Relaxed point defects in Hf2ON2 (P1)

Each is one defect in a periodic cell, named by the atoms that it adds and removes. Nearby atoms may have rearranged, and its site needn't be the most stable one. Unless it was free, the lattice is the bulk crystal's, which may come from another functional.

Fe in place of one Hf atom (FeHf31N32O16, charge -3, atomic moments summing to 3 μB), loosely relaxed in r2SCAN:
80
Lattice="5.7817 -4.076 7.1268 5.7941 8.2042 0.0006 -5.789 4.1298 7.1288" pbc="T T T"
Hf 2.447 4.354 0.58
Hf 5.338 5.423 1.847
O 4.805 7.577 1.803
N 1.904 2.885 1.988
Hf -0.131 3.255 2.105
Hf 2.595 7.306 2.136
Hf 2.888 1.034 2.312
N 3.298 5.307 2.371
Hf 2.928 10.195 3.597
N -0.732 1.953 3.747
N 0.376 4.536 3.661
N 6.171 6 3.673
O 1.648 0.229 3.773
O 3.763 2.357 3.869
Hf 2.484 3.985 3.877
Hf 5.385 8.069 3.911
N 3.155 8.14 4.012
Hf -0.478 6.378 4.085
Hf 8.24 6.418 4.104
Hf -0.364 3.362 5.33
Hf 8.287 3.371 5.331
N 3.422 5.22 5.339
O -2.657 3.145 5.387
O 6.026 3.113 5.399
O 3.753 -1.016 5.522
O 0.804 7.49 5.547
Hf 5.545 5.35 5.648
N 1.623 3.23 5.73
Hf -0.258 9.434 5.763
Hf 5.8 -0.994 5.869
Hf 2.952 7.222 5.871
N 5.093 7.387 5.863
N 7.684 5.298 5.958
N -0.967 5.372 5.958
Fe 2.023 1.412 6.234
Hf -5.75 4.127 7.126
Hf 2.893 4.11 7.144
O 7.94 2.425 7.247
N -1.232 8.332 7.239
O -0.805 2.522 7.279
N 0.776 10.294 7.343
Hf 2.83 -1.703 7.357
N 1.658 -0.092 7.386
N 3.636 2.125 7.439
Hf -0.09 6.565 7.387
N 6.031 0.382 7.49
Hf -2.952 2.521 7.496
Hf 5.653 2.489 7.466
N 3.16 8.609 7.494
O 4.953 -2.205 7.642
N -3.721 4.558 7.578
N 4.966 4.567 7.57
O 1.995 6.053 7.589
Hf -0.381 0.348 7.662
Hf 2.455 1.31 8.939
N -0.813 5.318 8.885
N 7.859 5.3 8.921
O 1.885 3.569 8.981
N 4.826 7.018 9.155
Hf 2.791 7.398 9.213
O 3.456 -0.541 9.317
Hf -0.298 3.257 9.265
O 0.538 7.692 9.275
Hf 5.801 5.14 9.373
N 0.378 1.254 9.513
N -2.352 3.002 9.459
N 6.313 3.008 9.45
Hf -0.012 6.142 10.705
N 3.286 1.962 10.798
N 3.293 8.662 10.797
N 2.166 6.099 10.867
Hf 2.432 4.002 11.017
Hf 5.339 8.134 10.965
O 4.575 4.441 11.08
N 0.241 4.097 11.159
O 6.62 6.307 11.198
N 0.528 1.11 12.465
Hf 2.655 1.288 12.771
N 4.521 7.182 12.842
N 2.202 3.325 12.996

Fe in place of one Hf atom (FeHf31N32O16, charge -1, atomic moments summing to 4.7 μB), loosely relaxed in r2SCAN:
80
Lattice="5.7817 -4.076 7.1268 5.7941 8.2042 0.0006 -5.789 4.1298 7.1288" pbc="T T T"
Hf 2.453 4.354 0.583
Hf 5.34 5.419 1.848
O 4.799 7.583 1.814
N 1.908 2.879 2.002
Hf -0.129 3.254 2.104
Hf 2.598 7.314 2.135
Hf 2.878 1.008 2.31
N 3.294 5.3 2.381
Hf 5.77 1.996 3.595
Hf 2.908 10.198 3.592
N 0.396 4.525 3.683
N 6.18 6.019 3.674
N -0.744 1.967 3.752
O 1.661 0.265 3.873
Hf 2.476 3.967 3.866
Hf 5.368 8.071 3.897
O 3.725 2.256 3.979
N 3.146 8.149 4.01
Hf -0.457 6.383 4.102
Hf 8.233 6.426 4.114
Hf -0.376 3.375 5.337
Hf 8.288 3.389 5.34
N 3.398 5.206 5.34
O -2.644 3.145 5.395
O 6.032 3.143 5.398
O 3.708 -0.852 5.545
Hf 5.543 5.353 5.642
O 0.799 7.486 5.558
N 1.633 3.056 5.735
Hf -0.264 9.433 5.765
Hf 5.794 -0.986 5.87
Hf 2.932 7.22 5.867
N 5.09 7.4 5.868
Fe 2.526 1.327 5.955
N -0.967 5.356 5.963
N 7.689 5.351 5.971
Hf -5.776 4.133 7.133
Hf 2.889 4.127 7.12
N 1.659 0.144 7.237
N -1.231 8.331 7.248
O -0.748 2.431 7.251
O 7.928 2.434 7.252
N 0.773 10.297 7.346
Hf 2.795 -1.61 7.365
N 3.645 2.103 7.37
Hf -0.101 6.562 7.4
N 6.035 0.388 7.5
Hf -2.96 2.507 7.477
Hf 5.699 2.497 7.464
N 3.158 8.591 7.507
O 4.887 -2.18 7.615
N -3.735 4.551 7.58
N 4.94 4.551 7.575
O 1.983 6.035 7.594
Hf 5.36 8.486 7.711
O 1.895 3.521 8.949
N -0.834 5.315 8.905
N 7.837 5.331 8.906
Hf 2.449 1.346 8.972
N 4.812 7.012 9.155
Hf 2.761 7.387 9.24
O 3.411 -0.521 9.283
Hf -0.301 3.24 9.262
O 0.527 7.683 9.288
N -2.359 2.997 9.446
N 6.311 3.004 9.448
Hf 5.784 5.128 9.385
N 0.398 1.227 9.514
N 3.299 1.961 10.798
N 3.288 8.665 10.811
N 2.154 6.097 10.887
Hf 2.432 4.001 11.028
Hf 5.342 8.128 10.99
N 0.246 4.076 11.142
O 4.574 4.432 11.085
O 6.609 6.313 11.204
N 0.509 1.122 12.474
Hf 2.64 1.283 12.786
N 4.517 7.184 12.852
N 2.193 3.324 12.996

Fe in place of one Hf atom (FeHf31N32O16, charge +1, atomic moments summing to 2.9 μB), loosely relaxed in r2SCAN:
80
Lattice="5.7817 -4.076 7.1268 5.7941 8.2042 0.0006 -5.789 4.1298 7.1288" pbc="T T T"
Hf -0.003 0.014 0.017
Hf 2.439 4.366 0.606
O 4.736 7.541 1.82
Hf 5.34 5.407 1.862
Hf -0.128 3.216 2.111
N 1.955 2.947 2.187
Hf 2.934 1 2.338
N 3.184 5.28 2.497
Hf 2.888 10.228 3.613
N 0.48 4.581 3.667
N 6.191 6.033 3.658
N -0.745 1.984 3.776
Fe 2.297 4.265 3.825
Hf 5.321 8.057 3.9
O 1.643 0.271 3.967
N 3.128 8.178 4.017
Hf 8.226 6.375 4.1
O 3.86 1.805 4.15
N 3.324 5.163 5.21
Hf 8.298 3.364 5.339
O 6.05 3.129 5.391
O -2.662 3.164 5.419
Hf -0.368 3.384 5.35
O 3.69 -0.784 5.567
N 1.677 3.095 5.563
Hf 5.546 5.316 5.603
O 0.783 7.518 5.569
Hf 2.644 1.219 5.689
Hf -3.131 5.355 5.669
Hf -0.268 9.453 5.784
Hf 5.825 -0.996 5.859
N -0.946 5.362 5.943
Hf 2.908 7.245 5.867
N 5.055 7.351 5.858
N 7.681 5.346 5.958
Hf 2.877 4.115 7.062
N 1.656 0.114 7.235
O -0.707 2.441 7.223
N 3.636 2.093 7.31
O 7.943 2.418 7.276
N -1.246 8.362 7.296
Hf 2.772 -1.633 7.386
Hf -0.099 6.574 7.404
N 0.768 10.31 7.388
N 6.049 0.364 7.529
Hf -2.968 2.512 7.487
Hf 5.689 2.49 7.452
N 4.904 4.561 7.525
N 3.159 8.608 7.5
O 4.89 -2.18 7.64
N -3.746 4.609 7.621
O 1.989 6.035 7.553
Hf 5.362 8.463 7.702
Hf 2.45 1.338 8.944
O 1.9 3.505 8.894
N -0.818 5.319 8.893
N 7.807 5.337 8.921
N 4.811 7.017 9.143
Hf 2.76 7.378 9.235
O 3.419 -0.522 9.294
Hf -0.272 3.218 9.25
Hf 8.341 3.283 9.263
O 0.541 7.684 9.289
N 6.273 3.017 9.427
Hf 5.746 5.143 9.368
N 0.404 1.215 9.501
N -2.354 3.011 9.455
Hf 0.017 6.087 10.719
N 3.314 1.962 10.787
N 3.288 8.649 10.811
N 2.184 6.075 10.882
Hf 2.44 3.981 11.019
Hf 5.353 8.127 10.99
N 0.297 4.022 11.121
O 4.589 4.435 11.096
Hf 5.313 2.382 11.227
O 6.593 6.324 11.212
N 0.512 1.123 12.485
N 4.523 7.198 12.868
N 2.203 3.328 13.016

Fe in place of one Hf atom (FeHf31N32O16, charge +3, atomic moments summing to 3.2 μB), loosely relaxed in r2SCAN:
80
Lattice="5.7817 -4.076 7.1268 5.7941 8.2042 0.0006 -5.789 4.1298 7.1288" pbc="T T T"
Hf 5.529 5.428 1.809
O 4.714 7.454 1.84
N 1.97 2.958 2.083
Hf -0.146 3.232 2.114
Hf 2.914 1.033 2.315
N 3.393 5.314 3.234
N 0.303 4.551 3.646
Hf 2.896 10.239 3.633
N 6.262 6.041 3.673
N -0.739 1.956 3.774
Fe 2.174 3.913 3.828
Hf 5.315 8.044 3.903
O 1.649 0.303 3.97
N 3.11 8.205 4.021
O 3.822 1.903 4.143
Hf 8.27 6.4 4.087
N 3.487 5.23 4.52
Hf 8.325 3.346 5.345
Hf -0.387 3.406 5.33
O 6.08 3.13 5.417
O -2.641 3.182 5.4
O 3.68 -0.755 5.575
Hf 5.695 5.313 5.639
O 0.741 7.534 5.576
Hf 2.628 1.222 5.704
N 1.687 3.133 5.655
Hf -3.141 5.333 5.657
Hf 5.781 -1.007 5.841
Hf -0.291 9.451 5.758
N 5.003 7.306 5.854
Hf 2.883 7.385 5.942
N 7.713 5.339 5.98
N -0.98 5.385 5.963
Hf 5.776 -4.051 7.136
N 1.637 0.106 7.224
O -0.73 2.449 7.237
Hf 2.822 4.017 7.213
Hf 2.785 -1.617 7.399
N 3.627 2.055 7.362
O 7.984 2.339 7.36
O 2.036 6.013 7.401
Hf -0.11 6.579 7.398
N -1.261 8.418 7.396
N 0.803 10.3 7.355
N 6.008 0.351 7.484
Hf 5.684 2.459 7.462
Hf -2.941 2.561 7.483
N 4.837 4.561 7.477
N 3.144 8.638 7.502
O 4.857 -2.206 7.628
Hf 8.175 0.201 7.599
N -3.751 4.582 7.605
Hf 5.376 8.48 7.702
O 1.905 3.521 8.924
N -0.818 5.332 8.903
N 7.788 5.339 8.92
Hf 2.445 1.297 8.98
N 4.818 7.027 9.125
O 3.41 -0.546 9.282
Hf -0.301 3.226 9.252
Hf 8.306 3.403 9.252
Hf 2.774 7.381 9.275
O 0.603 7.662 9.258
N 6.271 3.035 9.415
Hf 5.694 5.149 9.373
N 0.399 1.224 9.499
N -2.357 3.027 9.46
Hf 0.008 6.087 10.722
N 3.269 1.967 10.801
N 3.296 8.641 10.825
N 2.188 6.081 10.885
Hf 2.437 3.985 11.022
Hf 5.368 8.127 10.988
N 0.285 4.039 11.123
O 4.562 4.452 11.086
Hf 5.29 2.329 11.224
O 6.576 6.315 11.206
N 0.5 1.12 12.482
N 4.528 7.198 12.873
N 2.187 3.323 13.007

One interstitial K atom (Hf32KN32O16, charge +1), loosely relaxed in r2SCAN:
81
Lattice="5.7817 -4.076 7.1268 5.7941 8.2042 0.0006 -5.789 4.1298 7.1288" pbc="T T T"
Hf 2.466 4.372 0.632
O 4.752 7.633 1.747
Hf 5.312 5.472 1.796
N 1.858 2.908 2.045
Hf -0.17 3.292 2.12
Hf 2.816 1.056 2.237
N 3.266 5.326 2.391
Hf 5.717 2.059 3.592
N -0.784 1.975 3.691
N 0.373 4.553 3.68
N 6.049 6.064 3.651
Hf 2.417 4.02 3.873
Hf 5.248 8.097 3.896
O 1.609 0.296 3.98
N 3.105 8.165 3.998
Hf -0.475 6.396 4.113
Hf 7.988 6.424 4.082
O 3.638 2.214 4.161
O -2.755 3.232 5.277
Hf -0.471 3.366 5.261
Hf 8.287 3.421 5.329
N 3.364 5.219 5.342
O 3.765 -0.85 5.37
O 6.009 3.189 5.37
O 0.767 7.505 5.549
Hf 5.471 5.354 5.626
Hf 2.551 1.292 5.736
N 1.546 3.08 5.78
Hf -0.25 9.417 5.757
N 7.647 5.391 5.909
Hf 2.87 7.224 5.871
N 5.036 7.394 5.853
Hf 5.872 -0.862 6.032
N -0.992 5.354 6.013
O -0.965 2.114 6.848
Hf 5.748 -4.038 7.085
Hf 2.965 4.142 7.14
N 1.658 0.111 7.215
O 7.936 2.488 7.221
N -1.265 8.424 7.23
N 3.684 2.077 7.277
N 0.751 10.336 7.315
Hf 2.768 -1.631 7.351
Hf -2.981 2.487 7.425
Hf 5.727 2.535 7.442
Hf -0.164 6.691 7.43
N -3.805 4.573 7.518
N 4.966 4.564 7.537
N 3.053 8.556 7.512
O 4.886 -2.103 7.579
N 6.066 0.464 7.573
O 1.926 6.005 7.627
Hf 5.331 8.471 7.646
K 0.123 3.779 8.21
N 7.816 5.344 8.858
Hf 2.491 1.391 8.967
N -1.101 5.789 8.966
O 2.371 3.566 9.053
N 4.788 6.986 9.143
Hf 8.355 3.249 9.245
Hf 2.735 7.411 9.214
O 3.397 -0.494 9.256
O 0.583 7.808 9.276
N -2.431 3.026 9.421
N 6.288 3.014 9.442
Hf 5.761 5.098 9.362
N 0.398 1.238 9.464
Hf -0.798 2.453 10.539
Hf 8.669 6.146 10.669
N 3.306 1.918 10.834
N 3.411 8.811 10.803
N 2.132 6.168 10.895
Hf 2.461 4.066 11.035
Hf 5.379 7.884 10.992
O 4.56 4.444 11.094
N 0.242 4.138 11.17
O 6.609 6.214 11.175
N 0.331 1.24 12.314
Hf 2.661 1.301 12.757
N 4.52 7.165 12.798
N 2.18 3.336 13.037

One interstitial K atom (Hf32KN32O16, charge -1), loosely relaxed in r2SCAN:
81
Lattice="5.7817 -4.076 7.1268 5.7941 8.2042 0.0006 -5.789 4.1298 7.1288" pbc="T T T"
Hf 2.563 4.188 0.623
O 4.58 7.493 1.489
Hf 5.296 5.495 1.794
N 1.848 2.843 2.102
Hf -0.163 3.393 2.143
Hf 2.628 7.276 2.131
K 0.763 0.495 2.263
N 3.283 5.259 2.411
Hf 2.956 10.186 3.63
N 0.435 4.554 3.714
N 6.112 6.164 3.679
N -0.73 1.954 3.828
Hf 2.467 3.95 3.889
O 3.745 2.137 3.971
Hf -0.421 6.414 4.107
Hf 8.209 6.459 4.148
N 3.145 8.111 4.092
Hf 5.254 8.013 4.321
O 1.516 0.183 4.506
O -2.591 3.145 5.394
O 6.037 3.17 5.385
Hf -0.354 3.388 5.383
Hf 8.305 3.403 5.352
N 3.405 5.174 5.369
O 3.746 -0.725 5.604
O 0.797 7.524 5.595
Hf 5.52 5.254 5.699
Hf -3.032 5.445 5.691
Hf -0.186 9.468 5.721
Hf 2.68 1.194 5.811
N 1.672 3.033 5.757
Hf 5.862 -0.969 5.891
N -0.895 5.369 5.93
N 7.709 5.384 5.965
Hf 2.849 7.171 5.992
N 5.027 7.28 6.108
O 7.929 2.514 7.241
Hf 2.895 4.117 7.17
N -1.206 8.547 7.191
N 1.694 0.117 7.329
O -0.726 2.431 7.288
N 0.816 10.384 7.303
Hf 2.807 -1.654 7.435
N 3.699 2.102 7.417
N -3.64 4.576 7.436
Hf -0.24 6.671 7.409
N 6.096 0.398 7.539
Hf 5.77 2.493 7.512
Hf -2.929 2.567 7.466
N 3.146 8.636 7.542
O 4.922 -2.184 7.6
N 4.964 4.552 7.595
O 2.036 6.04 7.634
Hf 5.374 8.504 7.791
N -0.482 5.266 8.896
N 7.866 5.32 8.939
Hf 2.473 1.359 8.999
O 1.926 3.499 8.982
Hf -2.533 5.429 9.025
N 4.799 7.021 9.177
Hf 2.736 7.431 9.236
O 3.45 -0.524 9.325
Hf -0.286 3.24 9.346
O 0.518 7.766 9.284
Hf 5.811 5.149 9.402
N 0.428 1.237 9.529
N 6.315 3.017 9.455
N -2.394 3.2 9.482
Hf 0.078 6.123 10.728
N 3.369 2.004 10.783
N 3.276 8.727 10.797
N 2.182 6.129 10.894
Hf 5.346 8.152 10.943
Hf 2.484 4.028 11.017
O 4.616 4.476 11.078
N 0.277 4.094 11.184
O 6.653 6.369 11.164
N 0.526 1.177 12.403
N 4.541 7.202 12.747
N 2.209 3.382 12.954
Hf 5.75 8.255 14.041

One interstitial K atom (Hf32KN32O16, atomic moments summing to 0.7 μB), loosely relaxed in r2SCAN:
81
Lattice="5.7817 -4.076 7.1268 5.7941 8.2042 0.0006 -5.789 4.1298 7.1288" pbc="T T T"
Hf 2.458 4.4 0.62
Hf 5.402 5.581 1.717
O 4.826 7.651 1.792
Hf -0.137 3.167 2.095
N 1.986 2.984 2.216
Hf 2.912 1.003 2.347
N 3.248 5.447 2.335
K 4.561 3.771 3.541
N 0.061 4.525 3.598
Hf 2.881 10.229 3.592
N 6.16 6.029 3.67
N -0.758 1.947 3.759
Hf 2.067 4.494 3.889
Hf 5.31 8.072 3.882
O 1.627 0.278 3.95
N 3.134 8.197 4.005
Hf 8.219 6.371 4.1
Hf -0.404 6.435 4.157
O 3.901 1.553 4.253
Hf -0.447 3.378 5.325
Hf 8.266 3.368 5.335
O 6.074 3.026 5.423
O -2.644 3.167 5.407
N 3.449 5.252 5.361
O 3.684 -0.812 5.573
N 1.633 3.135 5.59
O 0.782 7.598 5.638
Hf 2.572 1.234 5.727
Hf -3.1 5.365 5.689
Hf -0.29 9.467 5.739
Hf 5.575 5.475 5.768
Hf 2.889 7.245 5.844
Hf 5.827 -1.045 5.903
N 5.084 7.448 5.875
N 7.696 5.347 5.967
N -0.943 5.387 6.015
Hf 2.899 4.136 7.087
O -0.725 2.452 7.238
O 7.912 2.456 7.248
N 1.651 0.111 7.258
N 3.628 2.094 7.313
N -1.24 8.404 7.283
N 0.8 10.361 7.285
Hf 2.787 -1.62 7.389
Hf -0.067 6.63 7.443
N 6.054 0.355 7.508
Hf -2.945 2.516 7.477
Hf 5.694 2.472 7.468
N 3.176 8.621 7.499
O 4.879 -2.188 7.587
N 4.937 4.546 7.576
N -3.72 4.6 7.623
O 1.994 6.031 7.578
Hf 5.345 8.468 7.728
O 1.913 3.493 8.901
N 7.789 5.381 8.915
Hf 2.471 1.333 8.96
N -0.762 5.373 8.995
N 4.824 7.023 9.149
O 0.692 7.873 9.086
Hf -0.265 3.168 9.195
Hf 2.727 7.387 9.214
O 3.427 -0.539 9.263
Hf 8.326 3.29 9.258
N 6.281 3.03 9.442
Hf 5.762 5.147 9.388
N 0.408 1.218 9.506
N -2.345 3.015 9.451
N 3.302 1.947 10.81
N 3.27 8.65 10.804
Hf 0.118 5.748 10.862
N 2.192 6.034 10.868
Hf 2.528 3.901 11.04
Hf 5.332 8.13 10.986
N 0.354 3.829 11.126
O 4.588 4.434 11.109
O 6.59 6.332 11.215
N 0.544 1.106 12.467
N 4.5 7.217 12.854
N 2.23 3.319 13.037
Hf 0.02 0.088 14.226

One interstitial Li atom (Hf32LiN32O16, charge -1), loosely relaxed in r2SCAN:
81
Lattice="5.7817 -4.076 7.1268 5.7941 8.2042 0.0006 -5.789 4.1298 7.1288" pbc="T T T"
Hf 2.461 4.341 0.583
Hf 5.385 5.464 1.757
O 4.803 7.567 1.779
N 1.891 2.881 2.028
Hf -0.175 3.232 2.07
Hf 2.617 7.293 2.142
Hf 2.88 0.994 2.245
N 3.354 5.257 2.406
Hf 2.926 10.171 3.596
N -0.743 1.955 3.737
N 0.334 4.535 3.655
N 6.166 6.014 3.692
O 1.697 0.317 3.922
Hf 2.344 4.013 3.854
Hf 5.341 8.049 3.891
O 3.746 2.269 4.038
N 3.155 8.114 4.013
Li 4.897 4.389 4.063
Hf 8.203 6.375 4.095
Hf -0.417 3.374 5.339
Hf 8.272 3.376 5.332
N 3.466 5.188 5.334
O -2.642 3.141 5.389
O 6.026 3.191 5.371
O 0.799 7.477 5.543
O 3.667 -0.7 5.569
Hf 2.633 1.25 5.738
N 1.607 3.071 5.687
Hf -0.267 9.423 5.706
N 5.054 7.51 5.842
Hf 5.787 -1.005 5.884
N 7.801 5.337 5.942
Hf 2.934 7.209 5.862
N -0.984 5.369 5.955
Hf 5.711 5.562 6.042
Hf 2.9 4.134 7.095
N 1.674 0.261 7.227
O -0.749 2.461 7.244
N -1.222 8.345 7.225
N 3.673 2.103 7.31
O 7.938 2.399 7.25
N 0.789 10.305 7.287
Hf 2.634 -1.585 7.427
Hf -0.116 6.558 7.391
N 6.04 0.384 7.496
Hf -2.937 2.47 7.465
Hf 5.714 2.499 7.47
N 3.156 8.568 7.53
O 4.879 -2.177 7.593
N -3.733 4.547 7.567
N 4.888 4.493 7.628
O 1.942 6.029 7.582
Hf 5.4 8.315 7.77
Hf 2.439 1.366 8.941
O 1.885 3.498 8.925
N -0.842 5.299 8.907
N 7.959 5.263 8.946
Hf -0.312 3.183 9.231
Hf 2.725 7.373 9.246
O 3.387 -0.51 9.28
Hf 5.877 5.214 9.292
N 4.719 6.981 9.266
O 0.445 7.693 9.348
N -2.379 2.99 9.442
N 6.328 3.019 9.442
N 0.393 1.194 9.519
Hf 0.012 6.028 10.73
N 3.289 1.962 10.788
N 3.253 8.659 10.801
N 2.126 6.066 10.884
Hf 2.451 3.973 11.021
Hf 5.31 8.115 10.992
N 0.243 4.016 11.135
O 4.556 4.428 11.093
Hf 5.312 2.342 11.205
O 6.625 6.307 11.175
N 0.497 1.12 12.467
Hf 2.632 1.272 12.767
N 4.509 7.171 12.832
N 2.183 3.311 13.002
Hf -0.009 0.065 14.23

One interstitial Li atom (Hf32LiN32O16, atomic moments summing to 0.7 μB), loosely relaxed in r2SCAN:
81
Lattice="5.7817 -4.076 7.1268 5.7941 8.2042 0.0006 -5.789 4.1298 7.1288" pbc="T T T"
Hf 2.463 4.344 0.587
Hf 5.381 5.469 1.759
O 4.799 7.579 1.782
N 1.895 2.884 2.034
Hf -0.167 3.236 2.08
Hf 2.611 7.297 2.134
Hf 2.88 0.999 2.254
N 3.348 5.266 2.411
Hf 2.913 10.183 3.597
N -0.749 1.954 3.741
N 0.335 4.526 3.666
N 6.157 6.004 3.702
O 1.69 0.308 3.931
Hf 2.343 4.004 3.86
Hf 5.332 8.056 3.89
O 3.743 2.256 4.049
Li 4.875 4.36 4.015
N 3.148 8.124 4.005
Hf -0.47 6.399 4.094
Hf 8.205 6.375 4.088
Hf -0.42 3.37 5.341
Hf 8.282 3.375 5.326
N 3.48 5.176 5.331
O -2.648 3.141 5.39
O 6.023 3.206 5.359
O 0.797 7.474 5.546
O 3.681 -0.703 5.558
Hf 2.622 1.233 5.743
N 1.604 3.061 5.698
Hf -0.266 9.427 5.722
Hf 5.804 -0.999 5.877
Hf 2.928 7.209 5.861
N 5.06 7.497 5.857
N 7.793 5.346 5.952
N -0.981 5.361 5.964
Hf 5.685 5.534 5.984
Hf 2.899 4.126 7.101
N 1.67 0.186 7.239
O 7.932 2.408 7.249
N -1.221 8.347 7.234
N 3.664 2.095 7.314
O -0.753 2.429 7.251
N 0.782 10.315 7.293
Hf 2.735 -1.607 7.414
Hf -0.113 6.562 7.397
N 6.042 0.383 7.498
Hf -2.954 2.488 7.466
Hf 5.714 2.494 7.469
N 3.141 8.579 7.518
O 4.861 -2.17 7.588
N 4.905 4.508 7.635
N -3.738 4.553 7.571
O 1.956 6.03 7.578
Hf 5.363 8.43 7.742
O 1.892 3.5 8.927
N -0.842 5.306 8.914
N 7.882 5.296 8.93
Hf 2.442 1.358 8.951
Hf -0.308 3.205 9.241
N 4.772 7.004 9.198
Hf 2.743 7.367 9.233
O 3.402 -0.519 9.285
O 0.458 7.696 9.344
N -2.378 2.998 9.442
N 6.324 3 9.448
Hf 5.819 5.153 9.373
N 0.397 1.215 9.514
Hf 0.021 6.035 10.73
N 3.292 1.958 10.789
N 3.265 8.654 10.795
N 2.143 6.067 10.877
Hf 2.45 3.972 11.019
Hf 5.325 8.121 10.985
N 0.255 4.023 11.134
O 4.573 4.429 11.078
O 6.611 6.307 11.188
N 0.5 1.123 12.464
Hf 2.635 1.274 12.772
N 4.512 7.175 12.832
N 2.19 3.316 13
Hf -0.009 0.066 14.229

One interstitial Li atom (Hf64LiN64O32, charge +1), loosely relaxed in r2SCAN:
161
Lattice="11.5707 -8.2058 -0.002 11.5831 4.0744 -7.1282 11.5758 4.1282 7.1274" pbc="T T T"
Hf 20.16 -1.691 -6.859
Hf 14.418 2.444 -6.788
Hf 16.929 0.22 -6.541
N 19.404 -2.927 -5.337
Hf 19.815 1.281 -5.28
O 10.616 3.469 -5.325
Hf 19.939 -4.979 -5.094
N 16.391 -1.245 -5.097
Hf 14.341 -0.878 -5.025
Hf 23.022 -0.869 -5.024
Hf 17.069 3.175 -4.987
Hf 17.339 -3.129 -4.861
O 20.774 -0.596 -4.944
Hf 14.476 5.077 -4.87
N 14.995 2.946 -4.802
N 17.769 1.172 -4.743
Hf 20.27 -2.162 -3.521
Hf 11.582 -2.127 -3.522
N 20.672 1.904 -3.463
Hf 17.378 6.072 -3.527
N 13.73 -2.162 -3.366
N 22.408 -2.151 -3.362
N 14.859 0.401 -3.444
N 23.554 0.398 -3.445
N 11.899 1.893 -3.435
Hf 16.925 -0.137 -3.266
Hf 25.611 -0.137 -3.268
Li 9.768 1.95 -3.263
Hf 14.015 -4.26 -3.23
Hf 22.756 -4.198 -3.21
O 16.155 -3.83 -3.172
Hf 19.805 3.933 -3.231
O 13.275 4.378 -3.169
N 20.547 -4.278 -3.143
O 18.19 -1.96 -3.052
O 26.868 -1.951 -3.055
N 17.623 4.019 -3.116
Hf 16.907 -5.948 -3.034
Hf 13.986 2.25 -3.035
Hf 22.697 2.254 -3.029
Hf 14.09 -0.76 -1.786
Hf 22.767 -0.738 -1.779
N 9.194 1.062 -1.784
N 17.875 1.069 -1.785
N 26.559 1.07 -1.785
O 11.822 -0.973 -1.715
O 20.502 -0.994 -1.733
O 29.186 -0.985 -1.735
O 18.169 -4.844 -1.57
O 15.261 3.336 -1.586
O 23.952 3.346 -1.578
Hf 14.223 -6.977 -1.482
Hf 20.008 1.217 -1.485
Hf 28.694 1.222 -1.482
Hf 8.416 -2.919 -1.359
Hf 17.1 -2.906 -1.362
Hf 25.795 -2.904 -1.361
N 7.408 -1.088 -1.408
N 16.098 -1.081 -1.408
N 24.78 -1.084 -1.407
Hf 11.388 1.219 -1.365
Hf 22.893 5.299 -1.394
Hf 11.609 -5.116 -1.253
N 13.769 -4.933 -1.261
Hf 17.397 3.083 -1.26
Hf 26.083 3.086 -1.256
N 19.562 3.262 -1.257
Hf 20.271 -5.086 -1.187
N 4.825 1.232 -1.168
N 13.509 1.228 -1.159
N 22.179 1.225 -1.162
N 10.884 3.285 -1.245
Hf 0.011 0.004 -0.005
Hf 8.676 -0.012 -0.003
Hf 17.368 -0.007 -0.001
Hf 26.047 -0.001 -0.004
N 7.448 -4.008 0.128
N 16.131 -4.007 0.123
O 5.033 -1.695 0.128
O 13.716 -1.699 0.13
O 22.399 -1.692 0.131
N 13.249 4.204 0.125
N 21.932 4.204 0.11
O 19.512 6.495 0.107
N 9.443 -2.038 0.22
N 18.132 -2.037 0.217
N 26.813 -2.037 0.218
N 23.94 6.164 0.186
Hf 17.254 -5.769 0.274
Hf 28.86 -1.637 0.332
Hf 14.378 2.442 0.282
Hf 23.054 2.428 0.267
N 11.829 -3.744 0.385
N 20.513 -3.731 0.403
Hf 11.505 -1.642 0.36
Hf 20.187 -1.619 0.352
N 2.057 0.421 0.444
N 19.414 0.421 0.447
N 28.092 0.419 0.446
N 17.626 4.455 0.375
N 26.31 4.458 0.381
O 10.661 -6.299 0.466
N 10.715 0.416 0.479
O 7.78 1.909 0.468
O 16.454 1.901 0.463
O 25.136 1.899 0.463
Hf 14.034 -3.854 0.589
Hf 22.724 -3.841 0.599
Hf 19.823 4.339 0.586
Hf 16.919 -2.79 1.842
Hf 25.6 -2.782 1.843
O 7.678 -0.617 1.807
O 16.367 -0.618 1.811
O 25.05 -0.613 1.814
N 4.94 1.198 1.786
N 13.621 1.202 1.786
N 22.304 1.207 1.792
Hf 22.757 5.4 1.771
N 13.487 -5.325 2.028
N 10.608 2.885 2.03
N 19.277 2.873 2.026
Hf 20.126 -4.954 2.125
Hf 14.175 -0.896 2.137
Hf 22.856 -0.886 2.139
Hf 17.219 3.247 2.1
O 17.889 -4.659 2.166
O 14.998 3.551 2.162
O 23.692 3.553 2.153
N 12.105 -1.126 2.328
N 20.788 -1.122 2.33
N 29.473 -1.124 2.306
Hf 11.571 1.001 2.284
Hf 20.25 0.988 2.266
N 14.873 -2.903 2.383
N 23.558 -2.892 2.389
N 20.67 5.296 2.375
Hf 14.483 1.992 3.6
N 20.655 -3.671 3.684
N 17.771 -2.175 3.666
N 26.458 -2.166 3.663
N 17.749 4.518 3.677
N 7.945 1.958 3.759
N 16.625 1.957 3.755
Hf 22.712 -4.206 3.86
Hf 16.907 -0.14 3.897
Hf 19.78 3.93 3.862
N 14.721 -0.057 4.014
N 23.403 -0.05 4.018
O 10.359 0.301 3.961
O 19.041 0.298 3.963
Hf 19.791 -1.816 4.101
O 12.397 2.182 4.07
O 21.07 2.161 4.076
Hf 19.87 -4.822 5.33
N 23.663 -2.998 5.339
Hf 16.966 3.379 5.339
O 14.72 3.15 5.389
O 21.05 -0.725 5.562
N 10.31 3.054 5.72
N 16.662 -0.809 5.87
N 19.285 -2.852 5.97
